Relaxed structures: Pt(111) on Ga2O3(010) (β-gallia structure)

The metal film is strained to fit the substrate, and the learned potential PET-MAD placed it. DFT then relaxed the substrate's upper half and the film's two nearest planes, with the rest of the film rigid.

The substrate's slab alone (48 Ga and 72 O atoms), relaxed in r2SCAN+rVV10:
120
Lattice="-1.3679 5.6304 0 -23.0365 -5.6304 0 0 0 27.6322" pbc="T T F"
O -24.006 -1.414 5.524
O -11.804 -1.414 5.524
O -20.525 -0.578 5.501
O -8.323 -0.578 5.501
O -16.081 0.574 5.5
O -3.879 0.575 5.5
O -12.6 1.412 5.524
O -0.398 1.412 5.524
O -19.581 -3.049 5.566
O -15.657 -2.587 5.566
O -8.747 2.581 5.566
O -4.823 3.044 5.566
Ga -18.702 -4.513 5.842
Ga -16.534 -1.121 5.843
Ga -22.324 -0.947 5.85
Ga -10.122 -0.947 5.85
Ga -14.282 0.945 5.85
Ga -2.08 0.945 5.85
Ga -7.867 1.117 5.842
Ga -5.7 4.509 5.843
Ga -22.439 -3.985 7.02
Ga -12.8 -1.646 7.02
Ga -11.604 1.645 7.02
Ga -1.965 3.984 7.02
Ga -15.487 -3.667 7.068
Ga -19.751 -1.966 7.067
O -17.896 -1.298 7.073
O -5.693 -1.298 7.073
O -18.71 1.295 7.074
O -6.508 1.295 7.074
Ga -4.653 1.963 7.068
Ga -8.916 3.665 7.067
O -21.756 -2.232 7.177
O -9.554 -2.232 7.177
O -14.159 -0.401 7.186
O -1.957 -0.401 7.186
O -22.448 0.399 7.186
O -10.246 0.399 7.186
O -14.849 2.23 7.177
O -2.647 2.23 7.177
O -23.347 -4.171 8.649
O -19.561 -3.133 8.649
O -15.678 -2.498 8.649
O -11.892 -1.46 8.649
Ga -16.916 -1.15 8.649
Ga -4.714 -1.149 8.649
Ga -22.253 -0.875 8.649
Ga -10.05 -0.875 8.649
O -20.263 -0.622 8.649
O -8.061 -0.622 8.649
O -16.343 0.622 8.649
O -4.141 0.622 8.649
Ga -14.354 0.874 8.649
Ga -2.152 0.874 8.649
Ga -19.691 1.15 8.649
Ga -7.489 1.15 8.649
O -12.513 1.46 8.649
O -8.727 2.498 8.649
O -4.843 3.133 8.649
O -1.057 4.171 8.649
Ga -22.348 -3.972 10.142
Ga -15.464 -3.692 10.11
Ga -19.775 -1.939 10.109
Ga -12.889 -1.661 10.142
Ga -11.514 1.659 10.142
Ga -4.63 1.939 10.11
Ga -8.941 3.692 10.109
Ga -2.055 3.969 10.142
O -21.763 -2.199 10.19
O -9.561 -2.199 10.19
O -17.939 -1.361 10.161
O -5.736 -1.361 10.161
O -14.079 -0.27 10.19
O -1.877 -0.27 10.19
O -22.528 0.269 10.191
O -10.326 0.269 10.191
O -18.669 1.36 10.161
O -6.466 1.36 10.161
O -14.844 2.198 10.19
O -2.642 2.198 10.19
O -19.576 -3.212 11.593
O -15.664 -2.42 11.594
O -20.268 -0.577 11.609
O -8.066 -0.577 11.609
O -16.339 0.575 11.61
O -4.137 0.575 11.61
O -8.741 2.419 11.593
O -4.829 3.21 11.594
O -23.309 -4.104 11.739
O -11.931 -1.528 11.741
O -12.474 1.526 11.739
O -1.097 4.102 11.741
Ga -17.015 -1.172 11.786
Ga -4.813 -1.172 11.786
Ga -22.278 -0.876 11.776
Ga -10.076 -0.876 11.776
Ga -14.329 0.873 11.775
Ga -2.127 0.873 11.775
Ga -19.592 1.171 11.786
Ga -7.39 1.171 11.786
Ga -15.546 -3.769 12.923
Ga -19.693 -1.863 12.923
Ga -4.712 1.861 12.923
Ga -8.859 3.767 12.923
Ga -21.94 -3.932 12.951
Ga -13.301 -1.701 12.951
Ga -11.105 1.698 12.951
Ga -2.467 3.93 12.951
O -21.495 -2.229 13.281
O -9.293 -2.228 13.281
O -18.015 -1.404 13.276
O -5.813 -1.404 13.276
O -14.177 -0.242 13.257
O -1.975 -0.242 13.257
O -22.43 0.24 13.257
O -10.228 0.24 13.257
O -18.593 1.404 13.276
O -6.391 1.404 13.276
O -15.113 2.227 13.282
O -2.911 2.227 13.282

The strained film alone (80 Pt atoms), relaxed in r2SCAN+rVV10:
80
Lattice="-1.3679 5.6304 0 -23.0365 -5.6304 0 0 0 27.6322" pbc="T T F"
Pt -21.338 -3.852 15.719
Pt -16.731 -2.726 15.719
Pt -19.377 -1.882 15.719
Pt -12.124 -1.6 15.719
Pt -22.022 -1.037 15.719
Pt -14.769 -0.756 15.719
Pt -7.516 -0.474 15.719
Pt -17.415 0.089 15.719
Pt -10.162 0.37 15.719
Pt -2.909 0.652 15.719
Pt -20.061 0.933 15.719
Pt -12.808 1.215 15.719
Pt -5.555 1.496 15.719
Pt -15.453 2.059 15.719
Pt -8.2 2.341 15.719
Pt -0.948 2.623 15.719
Pt -10.846 3.186 15.719
Pt -3.593 3.467 15.719
Pt -6.239 4.312 15.719
Pt -1.631 5.438 15.719
Pt -19.748 -3.46 17.948
Pt -22.394 -2.616 17.948
Pt -15.141 -2.334 17.948
Pt -17.787 -1.489 17.948
Pt -10.534 -1.208 17.948
Pt -20.432 -0.645 17.948
Pt -13.179 -0.363 17.948
Pt -5.927 -0.082 17.948
Pt -23.078 0.2 17.948
Pt -15.825 0.481 17.948
Pt -8.572 0.763 17.948
Pt -1.319 1.044 17.948
Pt -18.471 1.326 17.948
Pt -11.218 1.607 17.948
Pt -3.965 1.889 17.948
Pt -13.864 2.452 17.948
Pt -6.61 2.733 17.948
Pt -9.256 3.578 17.948
Pt -2.003 3.859 17.948
Pt -4.649 4.704 17.948
Pt -22.79 -4.2 20.139
Pt -18.183 -3.074 20.139
Pt -20.828 -2.23 20.139
Pt -13.575 -1.948 20.139
Pt -23.474 -1.385 20.139
Pt -16.221 -1.104 20.139
Pt -8.968 -0.822 20.139
Pt -18.866 -0.259 20.139
Pt -11.614 0.023 20.139
Pt -4.361 0.304 20.139
Pt -21.512 0.586 20.139
Pt -14.259 0.867 20.139
Pt -7.006 1.149 20.139
Pt -16.905 1.712 20.139
Pt -9.652 1.993 20.139
Pt -2.399 2.275 20.139
Pt -12.298 2.838 20.139
Pt -5.045 3.119 20.139
Pt -7.69 3.964 20.139
Pt -3.083 5.09 20.139
Pt -21.254 -3.825 22.405
Pt -16.647 -2.699 22.405
Pt -19.292 -1.854 22.405
Pt -12.04 -1.573 22.405
Pt -21.938 -1.01 22.405
Pt -14.685 -0.728 22.405
Pt -7.432 -0.447 22.405
Pt -17.331 0.116 22.405
Pt -10.078 0.398 22.405
Pt -2.825 0.679 22.405
Pt -19.976 0.961 22.405
Pt -12.724 1.242 22.405
Pt -5.471 1.524 22.405
Pt -15.369 2.087 22.405
Pt -8.116 2.368 22.405
Pt -0.863 2.65 22.405
Pt -10.762 3.213 22.405
Pt -3.509 3.495 22.405
Pt -6.154 4.339 22.405
Pt -1.547 5.465 22.405
